Relaxed structures: P42/nmc HfO2(001) on P63mc CdSe(10-10)

7 cells of HfO2(001) on 3 of CdSe(10-10), with [120] along [1-21-3]; the film is strained by +3.9% and −1.0% in the plane and −0.3% along its normal. The learned potential PET-MAD placed the film on the substrate, for up to three pairs of terminations. DFT then relaxed up to 6 Å on each side of the interface, with the rest of the substrate held and the rest of the film rigid, and the same atoms of each slab alone.

The strained slab of P42/nmc HfO2(001) alone (49 Hf and 98 O atoms), relaxed in r2SCAN+rVV10:
147
Lattice="4.3285 7.0487 0 -8.6569 7.0487 0 0 0 30.72" pbc="T T F"
O -0.889 2.65 6.592
O 2.201 4.665 6.592
O -2.745 5.671 6.593
O -7.692 6.677 6.591
O 0.346 7.685 6.591
O -4.6 8.693 6.592
O -1.508 10.706 6.591
Hf 0.033 1.139 7.538
Hf -1.822 4.161 7.538
Hf 1.268 6.177 7.537
Hf -3.678 7.183 7.538
Hf -0.586 9.197 7.537
Hf -5.533 10.205 7.538
Hf -2.44 12.216 7.537
O -3.365 3.147 8.397
O -0.272 5.161 8.398
O -5.22 6.168 8.397
O 2.818 7.175 8.397
O -2.128 8.182 8.397
O -7.074 9.188 8.397
O -3.982 11.203 8.397
O -0.902 2.622 9.198
O 2.191 4.633 9.197
O -2.757 5.642 9.198
O -7.705 6.65 9.197
O 0.335 7.656 9.196
O -4.611 8.663 9.198
O -1.52 10.677 9.196
Hf 0.683 3.629 10.074
Hf -4.263 4.637 10.074
Hf -1.172 6.65 10.074
Hf -6.119 7.657 10.073
Hf 1.92 8.664 10.073
Hf -3.026 9.671 10.073
Hf -4.882 12.692 10.074
O -0.564 4.939 11.032
O -5.511 5.947 11.032
O 2.528 6.953 11.031
O -2.419 7.961 11.032
O -7.366 8.967 11.032
O 0.673 9.974 11.032
O -4.274 10.981 11.032
O -1.399 2.24 11.866
O 1.693 4.254 11.865
O -3.254 5.261 11.866
O -0.162 7.275 11.865
O -5.109 8.282 11.866
O -2.016 10.296 11.865
O -3.872 13.317 11.866
Hf -2.662 3.538 12.84
Hf 0.429 5.552 12.84
Hf -4.517 6.559 12.84
Hf 3.521 7.566 12.84
Hf -1.426 8.573 12.84
Hf -6.372 9.58 12.84
Hf -3.281 11.594 12.84
O 0.739 1.523 13.837
O -1.116 4.544 13.837
O -6.062 5.551 13.837
O 1.976 6.558 13.837
O -2.971 7.565 13.837
O 0.121 9.579 13.837
O -4.826 10.585 13.837
O -1.732 2.027 14.379
O 1.359 4.041 14.379
O -3.587 5.047 14.379
O -0.496 7.061 14.379
O -5.442 8.068 14.379
O -2.351 10.082 14.379
O -4.206 13.103 14.379
Hf -0.188 3.034 15.377
Hf 2.903 5.048 15.377
Hf -2.044 6.055 15.377
Hf -6.99 7.062 15.377
Hf 1.048 8.069 15.377
Hf -3.899 9.076 15.377
Hf -0.807 11.09 15.377
O 0.742 1.526 16.421
O -1.114 4.547 16.421
O -6.06 5.554 16.421
O 1.978 6.561 16.421
O -2.969 7.568 16.421
O 0.123 9.582 16.421
O -4.824 10.588 16.421
O -1.732 2.029 16.93
O 1.36 4.043 16.93
O -3.587 5.05 16.93
O -0.495 7.064 16.93
O -5.442 8.071 16.93
O -2.35 10.085 16.93
O -4.205 13.106 16.93
Hf -2.662 3.538 17.975
Hf 0.429 5.552 17.975
Hf -4.517 6.559 17.975
Hf 3.521 7.566 17.975
Hf -1.426 8.573 17.975
Hf -6.372 9.58 17.975
Hf -3.281 11.594 17.975
O 0.758 1.493 18.939
O -1.097 4.514 18.939
O -6.044 5.521 18.939
O 1.994 6.528 18.939
O -2.952 7.535 18.939
O 0.139 9.549 18.939
O -4.808 10.556 18.939
O -1.697 2.001 19.588
O 1.395 4.015 19.588
O -3.552 5.022 19.588
O -0.46 7.036 19.588
O -5.407 8.043 19.588
O -2.315 10.057 19.588
O -4.171 13.078 19.588
Hf -0.179 3.005 20.513
Hf 2.913 5.019 20.513
Hf -2.034 6.026 20.513
Hf -6.98 7.033 20.513
Hf 1.058 8.04 20.513
Hf -3.889 9.046 20.513
Hf -0.797 11.06 20.513
O -0.796 4.71 21.457
O -5.743 5.717 21.457
O 2.295 6.724 21.457
O -2.651 7.731 21.457
O -7.598 8.738 21.457
O 0.44 9.745 21.457
O -4.506 10.752 21.457
O -1.129 2.418 22.418
O 1.963 4.432 22.418
O -2.984 5.439 22.418
O 0.108 7.453 22.418
O -4.839 8.46 22.418
O -1.748 10.474 22.418
O -3.603 13.495 22.418
Hf 0.068 1.081 23.306
Hf -1.787 4.101 23.306
Hf 1.304 6.115 23.306
Hf -3.642 7.122 23.306
Hf -0.551 9.136 23.306
Hf -5.497 10.143 23.306
Hf -2.406 12.157 23.306
O -3.384 3.084 24.153
O -0.293 5.098 24.153
O -5.239 6.105 24.153
O 2.799 7.112 24.153
O -2.148 8.119 24.153
O -7.094 9.126 24.153
O -4.003 11.139 24.153
